Relaxed crystal structures

CaTiO3 (Pnma), relaxed in HSEsol:
{"group": "Pnma", "cell": {"a": 5.396, "b": 7.55, "c": 5.311}, "sites": [["Ca", "4c", 0.0408, 0.25, 0.4915], ["Ti", "4a", 0, 0, 0], ["O", "4c", 0.4818, 0.25, 0.5753], ["O", "8d", 0.2107, 0.5394, 0.7102]]}
